Relaxed point defects in MgGa2SiN4 (I-42m)

Each is one defect in a periodic cell, named by the atoms that it adds and removes. Nearby atoms may have rearranged, and its site needn't be the most stable one. Unless it was free, the lattice is the bulk crystal's, which may come from another functional.

One interstitial C atom (CGa20Mg10N40Si10, charge +1, atomic moments summing to 0.7 μB), loosely relaxed in HSE06:
81
Lattice="-4.538 0 8.5054 -9.076 4.538 0 -6.807 -6.807 -4.2527" pbc="T T T"
Mg -15.888 -2.263 -4.22
N -10.097 -3.537 -3.253
N -8.121 -5.547 -3.248
Ga -13.288 -2.445 -2.351
Ga -6.989 -4.356 -2.251
Ga -9.138 -2.229 -2.157
Ga -11.349 0.007 -2.158
Ga -11.297 -4.6 -2.139
N -14.056 -1.165 -1.122
N -12.295 1.313 -1.058
N -10.325 -5.836 -1.015
N -12.267 -3.343 -1.024
N -7.895 -3.205 -1.024
N -10.376 -1.252 -1.035
N -5.821 -1.285 -1.037
C -15.28 -1.162 -0.962
N -7.82 1.244 -1.029
Mg -13.614 -4.533 0.006
Mg -9.094 -4.542 0.02
Si -11.324 -2.278 0.01
Si -6.837 -2.252 -0.003
Mg -9.091 -0.007 -0.003
Mg -4.551 -0.026 -0.018
Si -6.813 2.222 -0.003
Si -11.315 2.298 -0.004
Si -16.095 -2.387 0.182
Mg -13.384 0.198 0.205
N -10.336 -3.275 1.045
N -5.835 -3.274 1.015
N -7.819 -1.254 1.036
N -3.282 -1.275 1.019
N -5.802 1.24 1.028
N -10.33 1.28 1.03
N -7.793 3.261 1.038
N -14.917 -3.284 1.056
N -16.984 -1.286 1.14
N -12.3 -1.283 1.071
Ga -11.353 -4.541 2.128
Ga -13.601 -2.265 2.117
Ga -9.074 -2.262 2.129
Ga -4.56 -2.242 2.141
Ga -15.906 0.014 2.148
Ga -6.815 -0.002 2.137
Ga -2.291 -0.017 2.122
Ga -9.065 2.256 2.15
Ga -18.238 -2.299 2.205
Ga -11.294 0.006 2.157
N -17.171 -3.572 3.235
N -12.628 -3.545 3.217
N -8.089 -3.521 3.229
N -14.595 -0.982 3.177
N -10.054 -0.994 3.238
N -5.545 -0.995 3.236
N -12.622 0.998 3.191
N -8.069 1.006 3.244
N -10.122 3.499 3.241
N -10.117 -5.537 3.26
Mg -15.823 -2.288 4.123
Si -13.646 -4.543 4.222
Si -9.081 -4.541 4.239
Mg -11.345 -2.252 4.208
Si -13.619 0.007 4.232
Mg -6.816 -2.264 4.256
Si -9.067 0.001 4.271
Si -4.542 -0.005 4.269
Mg -11.394 2.23 4.269
N -17.056 -1.014 5.149
N -10.087 -3.533 5.269
N -12.623 -1.006 5.25
N -8.07 -1.002 5.29
N -14.615 1.006 5.261
N -10.1 0.989 5.279
N -5.542 1.005 5.281
N -12.629 3.518 5.293
Ga -9.08 -2.271 6.375
Ga -11.364 -0.024 6.37
Ga -6.799 -0.004 6.378
Ga -9.101 2.215 6.397
Ga -13.627 2.254 6.383
N -5.777 -1.247 7.487
N -7.826 1.246 7.471

One interstitial C atom (CGa20Mg10N40Si10), loosely relaxed in HSE06:
81
Lattice="-4.538 0 8.5054 -9.076 4.538 0 -6.807 -6.807 -4.2527" pbc="T T T"
Mg -15.891 -2.259 -4.197
N -8.14 -5.541 -3.268
N -10.094 -3.526 -3.275
Ga -13.292 -2.375 -2.303
Ga -11.279 -4.599 -2.155
Ga -6.925 -4.423 -2.233
Ga -9.123 -2.241 -2.165
Ga -11.346 0.006 -2.162
N -12.303 1.305 -1.06
N -10.319 -5.844 -1.024
N -12.2 -3.357 -1.046
N -7.884 -3.214 -1.043
N -5.821 -1.283 -1.042
C -15.295 -1.193 -0.973
N -10.355 -1.243 -1.043
N -7.821 1.249 -1.023
N -14.057 -1.52 -0.847
Mg -13.624 -4.457 -0.012
Mg -9.086 -4.543 0.008
Si -11.302 -2.277 0.003
Si -6.836 -2.264 -0.017
Mg -9.086 -0.003 0.004
Mg -4.552 -0.023 -0.025
Si -6.818 2.233 0.015
Si -11.323 2.293 -0.006
Mg -13.422 0.104 0.116
Si -16.119 -2.336 0.18
N -10.317 -3.274 1.044
N -5.826 -3.291 0.993
N -7.809 -1.255 1.031
N -3.289 -1.276 1.008
N -5.799 1.238 1.026
N -10.322 1.294 1.029
N -14.973 -3.279 1.086
N -12.247 -1.272 1.087
N -7.781 3.273 1.056
N -17.035 -1.28 1.185
Ga -11.354 -4.532 2.119
Ga -9.069 -2.254 2.128
Ga -4.559 -2.259 2.118
Ga -13.612 -2.249 2.069
Ga -15.915 0.012 2.136
Ga -6.811 0.005 2.139
Ga -2.286 -0.02 2.112
Ga -18.259 -2.294 2.232
Ga -11.289 0.02 2.156
Ga -9.067 2.282 2.163
N -17.186 -3.571 3.247
N -12.637 -3.534 3.191
N -8.081 -3.508 3.223
N -14.592 -0.972 3.167
N -10.045 -0.984 3.24
N -5.541 -1 3.227
N -12.618 1.008 3.196
N -8.063 1.02 3.248
N -10.138 -5.523 3.277
N -10.15 3.491 3.253
Mg -15.832 -2.28 4.112
Si -13.645 -4.535 4.206
Si -9.077 -4.526 4.233
Mg -11.353 -2.254 4.198
Si -13.616 0.011 4.224
Mg -6.811 -2.26 4.255
Si -9.062 0.012 4.272
Si -4.543 0 4.261
Mg -11.4 2.239 4.28
N -17.05 -0.992 5.136
N -12.622 -1.002 5.244
N -10.075 -3.51 5.25
N -8.063 -0.993 5.289
N -14.611 1.01 5.26
N -10.106 0.987 5.282
N -5.549 1.022 5.262
N -12.642 3.526 5.303
Ga -9.079 -2.266 6.366
Ga -11.368 -0.022 6.371
Ga -6.797 0.014 6.372
Ga -9.119 2.227 6.399
Ga -13.631 2.258 6.39
N -5.785 -1.242 7.487
N -7.835 1.251 7.463

One interstitial C atom (CGa20Mg10N40Si10, charge -1, atomic moments summing to 0.5 μB), loosely relaxed in HSE06:
81
Lattice="-4.538 0 8.5054 -9.076 4.538 0 -6.807 -6.807 -4.2527" pbc="T T T"
Mg -15.858 -2.266 -4.234
N -10.039 -3.581 -3.269
N -8.076 -5.575 -3.228
Ga -11.288 -4.678 -2.251
Ga -6.834 -4.537 -2.15
Ga -8.986 -2.297 -2.232
Ga -11.378 -0.001 -2.077
Ga -13.611 -2.256 -2.04
N -12.245 -3.435 -1.255
N -10.215 -1.313 -1.189
N -10.315 -5.841 -1.029
N -7.804 -3.279 -1.031
N -14.974 -1.268 -1.045
N -5.828 -1.277 -1.03
N -12.364 1.31 -1.012
N -7.822 1.276 -1.029
Si -11.231 -2.393 -0.293
Mg -13.729 0.063 -0.056
Mg -9.065 -4.546 -0.005
Mg -13.563 -4.443 0.005
Si -15.906 -2.254 0.034
Si -6.835 -2.258 0.01
Mg -9.111 -0.006 -0.023
Mg -4.535 -0.049 -0.036
Si -11.354 2.282 0.023
Si -6.818 2.26 0.009
N -12.476 -1.462 0.206
N -10.347 -3.243 0.97
N -7.836 -1.241 1.022
N -5.812 1.192 0.957
N -10.328 1.298 1.047
N -7.798 3.271 1.045
N -14.907 -3.248 1.074
N -5.853 -3.239 1.071
N -3.287 -1.272 1.052
N -16.897 -1.246 1.068
C -12.596 -1.023 1.495
Ga -11.356 -4.492 2.105
Ga -9.105 -2.226 2.114
Ga -6.821 0.012 2.134
Ga -2.25 -0.036 2.139
Ga -9.059 2.286 2.146
Ga -4.556 -2.26 2.169
Ga -18.157 -2.232 2.174
Ga -15.912 0.023 2.196
Ga -13.809 -2.214 2.337
Ga -11.334 0.148 2.286
N -10.097 -5.498 3.238
N -12.622 -3.553 3.235
N -8.122 -3.49 3.246
N -17.159 -3.524 3.26
N -5.561 -0.975 3.251
N -10.02 -0.947 3.264
N -8.038 1.048 3.261
N -10.084 3.521 3.268
N -12.661 1.131 3.387
N -14.794 -0.946 3.459
Si -13.593 -4.577 4.234
Mg -11.353 -2.219 4.168
Si -9.11 -4.5 4.278
Mg -6.822 -2.253 4.28
Si -9.037 0.04 4.286
Si -4.542 0.018 4.268
Si -13.665 0.059 4.33
Mg -15.965 -2.282 4.417
Mg -11.35 2.324 4.353
N -12.579 -0.973 5.237
N -10.122 -3.491 5.277
N -17.225 -0.959 5.342
N -8.057 -0.977 5.309
N -10.065 1.02 5.312
N -5.54 1.038 5.277
N -12.629 3.588 5.338
N -14.654 1.054 5.364
Ga -9.088 -2.25 6.37
Ga -11.349 0.009 6.378
Ga -6.785 0.015 6.386
Ga -13.632 2.302 6.415
Ga -9.076 2.282 6.411
N -5.809 -1.238 7.518
N -7.811 1.246 7.478

One interstitial C atom (CGa20Mg10N40Si10, charge -2), loosely relaxed in HSE06:
81
Lattice="-4.538 0 8.5054 -9.076 4.538 0 -6.807 -6.807 -4.2527" pbc="T T T"
Mg -15.832 -2.275 -4.196
N -10.033 -3.588 -3.273
N -8.08 -5.582 -3.23
Ga -11.262 -4.708 -2.258
Ga -6.851 -4.527 -2.155
Ga -8.981 -2.302 -2.237
Ga -11.406 -0.028 -2.009
Ga -13.549 -2.188 -1.902
N -12.204 -3.496 -1.247
N -10.188 -1.335 -1.173
N -10.297 -5.861 -1.019
N -7.816 -3.274 -1.027
N -5.842 -1.274 -1.036
N -15.024 -1.237 -1.037
N -7.811 1.288 -1.012
N -12.373 1.355 -1.025
Si -11.226 -2.421 -0.285
Mg -13.554 -4.461 -0.001
Mg -9.062 -4.548 0.01
Si -15.907 -2.247 0.044
Si -6.862 -2.235 0.011
N -12.491 -1.441 0.018
Mg -4.534 -0.061 -0.046
Mg -9.12 0.006 -0.023
Mg -13.759 0.123 -0.044
Si -11.357 2.292 0.026
Si -6.808 2.269 0.04
N -10.35 -3.249 0.997
N -7.857 -1.217 1.023
N -5.8 1.172 0.957
N -10.323 1.312 1.04
N -14.895 -3.256 1.058
N -5.902 -3.191 1.08
N -16.904 -1.254 1.087
N -3.292 -1.268 1.06
N -7.763 3.284 1.093
C -12.708 -0.92 1.334
Ga -11.353 -4.509 2.117
Ga -9.107 -2.219 2.125
Ga -6.816 0.004 2.141
Ga -2.238 -0.048 2.145
Ga -9.051 2.287 2.148
Ga -4.553 -2.293 2.165
Ga -18.153 -2.245 2.188
Ga -15.881 0.012 2.189
Ga -11.417 0.118 2.203
Ga -13.74 -2.17 2.275
N -10.091 -5.508 3.249
N -12.62 -3.572 3.227
N -8.117 -3.499 3.246
N -10.036 -0.933 3.245
N -17.148 -3.532 3.269
N -5.554 -0.985 3.257
N -8.037 1.042 3.26
N -10.081 3.514 3.278
N -12.666 1.119 3.404
N -14.772 -0.956 3.459
Mg -11.367 -2.207 4.131
Si -13.589 -4.581 4.227
Si -9.103 -4.504 4.286
Mg -6.817 -2.273 4.29
Si -9.05 0.04 4.273
Si -4.532 0.003 4.274
Si -13.668 0.053 4.345
Mg -11.347 2.306 4.344
Mg -15.958 -2.281 4.42
N -12.572 -0.976 5.243
N -10.134 -3.487 5.268
N -17.219 -0.957 5.347
N -8.062 -0.976 5.296
N -10.063 1.021 5.316
N -5.533 1.021 5.282
N -12.622 3.572 5.346
N -14.663 1.035 5.394
Ga -9.101 -2.241 6.354
Ga -11.353 0.018 6.38
Ga -6.786 0.009 6.384
Ga -13.633 2.292 6.425
Ga -9.063 2.29 6.406
N -5.799 -1.225 7.525
N -7.812 1.241 7.477
